Relaxed structures from a DFT study of C on Al's site at the I2 stacking fault on (0001) in AlN (P63mc)

They can include metastable forms and reference structures, such as a clean host or a free molecule. Learned potentials proposed many of the starting structures, and made any amorphous part.

A guest at one site (Al119CN120, charge +1), relaxed in r2SCAN:
240
Lattice="9.3213 -5.3817 0 0 10.7633 0 -1.5536 -0.8969 24.9637" pbc="T T T"
N 3.107 0.026 1.796
N 1.575 2.678 1.796
N 4.638 2.678 1.796
N 4.66 -2.686 1.85
N 7.771 -2.693 1.85
N -0.004 -0.002 1.852
N 6.217 -0.002 1.852
N 7.763 2.688 1.85
N 0.004 5.379 1.85
N 3.107 5.386 1.852
N 6.21 5.379 1.85
N 1.553 8.077 1.85
Al 1.557 -0.889 2.441
Al 4.656 -0.889 2.441
Al 0.008 1.794 2.441
Al 6.205 1.794 2.441
Al 1.558 4.478 2.441
Al 4.656 4.478 2.441
Al 6.214 -3.588 2.457
Al 7.771 -0.899 2.457
Al 3.107 1.794 2.454
Al 7.764 4.483 2.457
Al 0 7.176 2.457
Al 3.107 7.179 2.457
N 6.214 -3.588 4.347
N 1.559 -0.893 4.335
N 4.654 -0.893 4.335
N 7.767 -0.896 4.347
N 0.006 1.797 4.335
N 3.107 1.794 4.339
N 6.207 1.797 4.335
N 1.554 4.477 4.335
N 4.66 4.477 4.335
N 7.768 4.485 4.347
N 0 7.176 4.347
N 3.107 7.175 4.346
Al 4.66 -2.688 4.947
Al 7.77 -2.691 4.947
Al 0.003 0.002 4.944
Al 6.211 0.002 4.944
Al 7.765 2.69 4.947
Al 0.001 5.38 4.947
Al 3.107 5.378 4.944
Al 6.212 5.38 4.947
Al 1.554 8.075 4.947
Al 3.107 0.001 4.953
Al 1.554 2.691 4.953
Al 4.66 2.69 4.953
N 4.661 -2.689 6.842
N 7.769 -2.692 6.841
N 0.001 0.001 6.839
N 3.107 0.001 6.844
N 6.213 0.001 6.839
N 1.554 2.69 6.844
N 4.659 2.69 6.844
N 7.766 2.69 6.842
N 0.002 5.381 6.842
N 3.107 5.381 6.839
N 6.212 5.381 6.842
N 1.553 8.074 6.841
Al 6.214 -3.588 7.443
Al 1.553 -0.897 7.445
Al 4.661 -0.897 7.446
Al 7.768 -0.897 7.442
Al 0 1.793 7.445
Al 3.107 1.794 7.448
Al 6.214 1.793 7.446
Al 1.554 4.485 7.446
Al 4.659 4.485 7.446
Al 7.767 4.485 7.442
Al 0 7.176 7.443
Al 3.107 7.176 7.442
N 6.214 -3.588 9.341
N 1.553 -0.897 9.342
N 4.661 -0.897 9.343
N 7.768 -0.897 9.341
N 0 1.794 9.342
N 3.107 1.794 9.344
N 6.213 1.793 9.343
N 1.553 4.485 9.343
N 4.659 4.485 9.343
N 7.767 4.485 9.34
N -0.001 7.176 9.341
N 3.107 7.176 9.341
Al 4.661 -2.691 9.94
Al 7.767 -2.691 9.94
Al -0.001 0 9.939
Al 3.107 0 9.94
Al 6.215 -0.001 9.941
Al 1.553 2.691 9.94
Al 4.66 2.691 9.942
Al 7.767 2.691 9.94
Al -0.001 5.383 9.94
Al 3.106 5.383 9.941
Al 6.214 5.381 9.94
Al 1.553 8.072 9.94
N 4.662 -2.691 11.854
N 7.767 -2.691 11.853
N -0.001 0 11.852
N 3.107 0 11.852
N 6.215 -0.001 11.854
N 1.553 2.692 11.852
N 4.66 2.691 11.855
N 7.766 2.691 11.854
N 0 5.383 11.854
N 3.106 5.383 11.854
N 6.213 5.381 11.854
N 1.553 8.073 11.853
Al 7.766 -4.485 12.457
Al 3.108 -1.794 12.457
Al 6.214 -1.794 12.462
Al 1.553 0.897 12.456
Al 4.661 0.896 12.458
Al 7.767 0.897 12.461
Al 0 3.59 12.457
Al 3.106 3.589 12.458
Al 6.213 3.588 12.462
Al 1.553 6.28 12.462
Al 4.66 6.279 12.461
Al -0.002 8.969 12.457
N 7.765 -4.486 14.372
N 3.109 -1.794 14.372
N 6.214 -1.794 14.38
N 1.553 0.897 14.371
N 4.662 0.896 14.373
N 7.767 0.897 14.378
N 0 3.59 14.372
N 3.106 3.59 14.373
N 6.213 3.588 14.38
N 1.553 6.28 14.38
N 4.66 6.279 14.378
N -0.003 8.969 14.372
Al 6.215 -3.589 14.979
Al 1.553 -0.9 14.966
Al 4.659 -0.896 14.978
Al 7.769 -0.896 14.979
Al -0.004 1.796 14.966
Al 3.109 1.796 14.966
Al 6.213 1.792 14.979
Al 1.553 4.484 14.978
Al 4.658 4.485 14.979
Al 7.768 4.486 14.978
Al -0.002 7.178 14.979
Al 3.108 7.178 14.979
N 6.217 -3.591 16.886
N 1.553 -0.9 16.866
N 4.657 -0.895 16.888
N 7.772 -0.897 16.886
N -0.004 1.796 16.866
N 3.109 1.796 16.866
N 6.21 1.791 16.886
N 1.553 4.482 16.888
N 4.655 4.484 16.886
N 7.77 4.487 16.888
N -0.002 7.18 16.886
N 3.108 7.18 16.886
Al 1.553 0.897 17.423
Al 7.775 -4.481 17.47
Al 3.099 -1.788 17.471
Al 6.214 -1.794 17.464
Al 4.652 0.901 17.47
Al 7.767 0.897 17.47
Al 0 3.579 17.47
Al 3.105 3.579 17.471
Al 6.213 3.588 17.464
Al 1.553 6.28 17.464
Al 4.66 6.279 17.47
Al 0.006 8.975 17.471
N 1.553 0.897 19.308
N 7.793 -4.478 19.389
N 3.088 -1.775 19.389
N 6.215 -1.794 19.366
N 4.634 0.904 19.389
N 7.767 0.897 19.379
N 0.006 3.563 19.389
N 3.099 3.563 19.389
N 6.212 3.587 19.366
N 1.553 6.28 19.366
N 4.66 6.279 19.379
N 0.018 8.989 19.389
Al 4.664 -0.899 19.95
Al 1.553 4.49 19.95
Al 7.763 4.483 19.95
Al 6.226 -3.589 19.952
Al 7.775 -0.906 19.952
Al 1.553 -0.836 19.96
Al 0.052 1.764 19.96
Al 3.054 1.764 19.96
Al 6.201 1.793 19.952
Al 4.652 4.475 19.952
Al 0.004 7.187 19.952
Al 3.102 7.187 19.952
N 4.679 -0.908 21.843
N 1.553 4.507 21.843
N 7.748 4.474 21.843
N 6.264 -3.604 21.85
N 7.807 -0.932 21.85
N 1.553 -0.598 21.935
N 0.258 1.645 21.935
N 2.847 1.645 21.935
N 6.163 1.777 21.85
N 4.62 4.45 21.85
N 0.01 7.228 21.85
N 3.096 7.228 21.85
Al 6.235 -1.806 22.444
Al 7.767 0.897 22.432
Al 6.192 3.576 22.443
Al 1.553 6.303 22.444
Al 4.66 6.279 22.432
Al 7.814 -4.525 22.452
Al 3.119 -1.733 22.452
C 1.553 0.897 22.463
Al 4.614 0.856 22.452
Al 0.058 3.568 22.452
Al 3.048 3.568 22.452
Al -0.013 9.03 22.452
N 1.553 0.897 24.022
N 7.771 -4.493 24.324
N 3.112 -1.786 24.324
N 6.219 -1.797 24.329
N 4.656 0.889 24.324
N 7.767 0.897 24.321
N 0.008 3.589 24.324
N 3.098 3.589 24.324
N 6.208 3.585 24.329
N 1.553 6.285 24.329
N 4.66 6.279 24.321
N -0.006 8.977 24.324
Al 3.108 -3.586 24.926
Al 6.214 -3.59 24.926
Al 1.553 -0.895 24.862
Al 4.669 -0.902 24.936
Al 0.001 1.793 24.862
Al 3.105 1.793 24.862
Al 6.213 1.792 24.926
Al -1.552 4.486 24.926
Al 1.553 4.496 24.936
Al 4.658 4.486 24.926
Al 7.758 4.48 24.936
Al -0.002 7.178 24.926

A guest at one site (Al119CN120, charge +1), relaxed in r2SCAN:
240
Lattice="9.3213 -5.3817 0 0 10.7633 0 -1.5536 -0.8969 24.9637" pbc="T T T"
N 0 0 1.55
N 6.214 0 1.848
N 3.107 5.382 1.848
N 4.656 -2.688 1.857
N 7.763 -2.698 1.852
N 3.104 0.008 1.852
N 1.559 2.684 1.852
N 4.666 2.694 1.857
N 7.777 2.69 1.852
N 0 5.376 1.857
N 6.218 5.39 1.852
N 1.545 8.072 1.852
Al 1.553 -0.896 2.39
Al 0 1.793 2.39
Al 7.769 4.486 2.39
Al 6.205 -3.582 2.463
Al 4.66 -0.894 2.454
Al 7.766 -0.898 2.454
Al 3.116 1.799 2.463
Al 6.217 1.794 2.454
Al 1.556 4.483 2.454
Al 4.661 4.487 2.454
Al 0 7.165 2.463
Al 3.105 7.175 2.454
N 6.211 -3.585 4.344
N 1.532 -0.884 4.287
N 4.657 -0.894 4.342
N 7.768 -0.901 4.342
N 0 1.769 4.287
N 3.111 1.796 4.344
N 6.218 1.797 4.342
N 1.554 4.48 4.342
N 4.665 4.488 4.342
N 7.79 4.498 4.287
N 0 7.172 4.344
N 3.103 7.178 4.342
Al 4.658 -2.689 4.949
Al 7.772 -2.698 4.933
Al 0 0 4.946
Al 3.099 0.001 4.933
Al 6.214 0 4.949
Al 1.55 2.684 4.933
Al 4.664 2.693 4.949
Al 7.772 2.698 4.933
Al 0 5.378 4.949
Al 3.107 5.382 4.949
Al 6.223 5.382 4.933
Al 1.549 8.08 4.933
N 4.662 -2.691 6.838
N 7.774 -2.694 6.826
N 0 0 6.831
N 3.101 -0.003 6.826
N 6.214 0 6.838
N 1.547 2.687 6.826
N 4.66 2.691 6.838
N 7.768 2.699 6.826
N 0 5.383 6.838
N 3.107 5.382 6.838
N 6.221 5.379 6.826
N 1.553 8.08 6.826
Al 6.217 -3.589 7.435
Al 1.553 -0.896 7.444
Al 4.658 -0.896 7.439
Al 7.768 -0.899 7.439
Al 0 1.793 7.444
Al 3.104 1.793 7.435
Al 6.216 1.796 7.439
Al 1.553 4.483 7.439
Al 4.663 4.486 7.439
Al 7.769 4.486 7.444
Al 0 7.179 7.435
Al 3.105 7.178 7.439
N 6.215 -3.588 9.331
N 1.553 -0.896 9.336
N 4.659 -0.895 9.334
N 7.768 -0.899 9.334
N 0 1.793 9.336
N 3.106 1.794 9.332
N 6.216 1.795 9.334
N 1.554 4.483 9.334
N 4.663 4.486 9.334
N 7.769 4.486 9.336
N 0 7.177 9.331
N 3.105 7.177 9.334
Al 4.661 -2.69 9.934
Al 7.767 -2.691 9.938
Al 0 0 9.941
Al 3.107 0.001 9.938
Al 6.214 0 9.935
Al 1.554 2.691 9.938
Al 4.661 2.691 9.934
Al 7.769 2.691 9.938
Al 0 5.382 9.934
Al 3.107 5.382 9.935
Al 6.215 5.383 9.938
Al 1.553 8.073 9.938
N 4.661 -2.691 11.845
N 7.768 -2.69 11.847
N 0 0 11.849
N 3.107 0 11.847
N 6.214 0 11.845
N 1.553 2.691 11.847
N 4.66 2.691 11.845
N 7.768 2.691 11.847
N 0 5.382 11.845
N 3.107 5.381 11.845
N 6.214 5.382 11.847
N 1.554 8.072 11.847
Al 7.768 -4.484 12.457
Al 3.108 -1.794 12.456
Al 6.214 -1.793 12.456
Al 1.554 0.897 12.457
Al 4.661 0.897 12.456
Al 7.768 0.896 12.455
Al 0 3.589 12.456
Al 3.107 3.588 12.456
Al 6.214 3.588 12.456
Al 1.554 6.278 12.456
Al 4.66 6.279 12.455
Al 0 8.969 12.457
N 7.768 -4.484 14.37
N 3.108 -1.795 14.369
N 6.214 -1.793 14.369
N 1.555 0.897 14.369
N 4.66 0.897 14.369
N 7.768 0.896 14.368
N 0 3.589 14.369
N 3.107 3.587 14.369
N 6.214 3.587 14.368
N 1.554 6.278 14.369
N 4.66 6.279 14.368
N 0.001 8.969 14.37
Al 6.213 -3.587 14.972
Al 1.555 -0.896 14.973
Al 4.661 -0.897 14.975
Al 7.768 -0.897 14.976
Al 0.001 1.795 14.972
Al 3.108 1.794 14.976
Al 6.214 1.792 14.972
Al 1.554 4.484 14.975
Al 4.66 4.486 14.972
Al 7.768 4.485 14.971
Al 0 7.174 14.972
Al 3.107 7.175 14.976
N 6.212 -3.587 16.874
N 1.556 -0.896 16.874
N 4.661 -0.897 16.88
N 7.768 -0.898 16.882
N 0.002 1.795 16.874
N 3.108 1.794 16.882
N 6.215 1.791 16.874
N 1.554 4.484 16.88
N 4.659 4.486 16.874
N 7.768 4.485 16.873
N 0 7.173 16.874
N 3.107 7.176 16.882
Al 7.768 -4.482 17.455
Al 3.106 -1.792 17.468
Al 6.213 -1.796 17.468
Al 1.553 0.896 17.468
Al 4.663 0.897 17.468
Al 7.768 0.898 17.468
Al 0.001 3.586 17.468
Al 3.108 3.589 17.468
Al 6.211 3.586 17.455
Al 1.552 6.278 17.468
Al 4.662 6.278 17.468
Al 0.003 8.967 17.455
N 7.768 -4.482 19.356
N 3.104 -1.791 19.377
N 6.213 -1.798 19.377
N 1.551 0.895 19.378
N 4.665 0.898 19.377
N 7.768 0.9 19.378
N 0.002 3.583 19.377
N 3.11 3.591 19.377
N 6.211 3.586 19.356
N 1.549 6.279 19.377
N 4.664 6.277 19.378
N 0.003 8.968 19.356
Al 7.768 4.485 19.914
Al 6.221 -3.593 19.961
Al 1.546 -0.9 19.961
Al 4.661 -0.897 19.961
Al 7.768 -0.898 19.954
Al -0.007 1.788 19.961
Al 3.108 1.794 19.954
Al 6.216 1.803 19.961
Al 1.554 4.485 19.961
Al 4.669 4.481 19.961
Al -0.001 7.184 19.961
Al 3.107 7.176 19.954
N 7.768 4.485 21.798
N 6.233 -3.607 21.88
N 1.528 -0.904 21.88
N 4.661 -0.897 21.87
N 7.768 -0.898 21.857
N -0.018 1.775 21.88
N 3.108 1.795 21.857
N 6.221 1.819 21.88
N 1.554 4.485 21.87
N 4.686 4.478 21.88
N -0.007 7.201 21.88
N 3.106 7.176 21.857
Al 3.095 -1.792 22.443
Al 6.219 -1.805 22.443
Al 1.558 0.899 22.441
Al 4.668 0.907 22.443
Al 7.768 0.892 22.441
Al -0.005 3.576 22.443
Al 3.12 3.589 22.443
Al 1.546 6.288 22.443
Al 4.657 6.281 22.441
Al 7.768 -4.545 22.451
Al 6.267 3.618 22.451
Al -0.052 9 22.451
N 3.057 -1.777 24.341
N 6.225 -1.846 24.341
N 1.573 0.908 24.334
N 4.701 0.933 24.341
N 7.768 0.875 24.334
N -0.011 3.536 24.341
N 3.158 3.605 24.341
N 1.514 6.314 24.341
N 4.642 6.29 24.334
N 7.768 -4.784 24.426
N 6.473 3.737 24.426
N -0.259 9.119 24.426
Al 6.202 -3.648 24.943
Al 1.507 -0.856 24.943
Al 4.661 -0.897 24.924
Al 7.768 -0.921 24.935
Al 0.012 1.733 24.943
Al 3.129 1.806 24.935
Al 6.273 1.814 24.943
Al 1.554 4.485 24.924
Al 4.707 4.526 24.943
Al -0.059 7.195 24.943
Al 3.086 7.188 24.935
C -1.553 -0.897 24.954
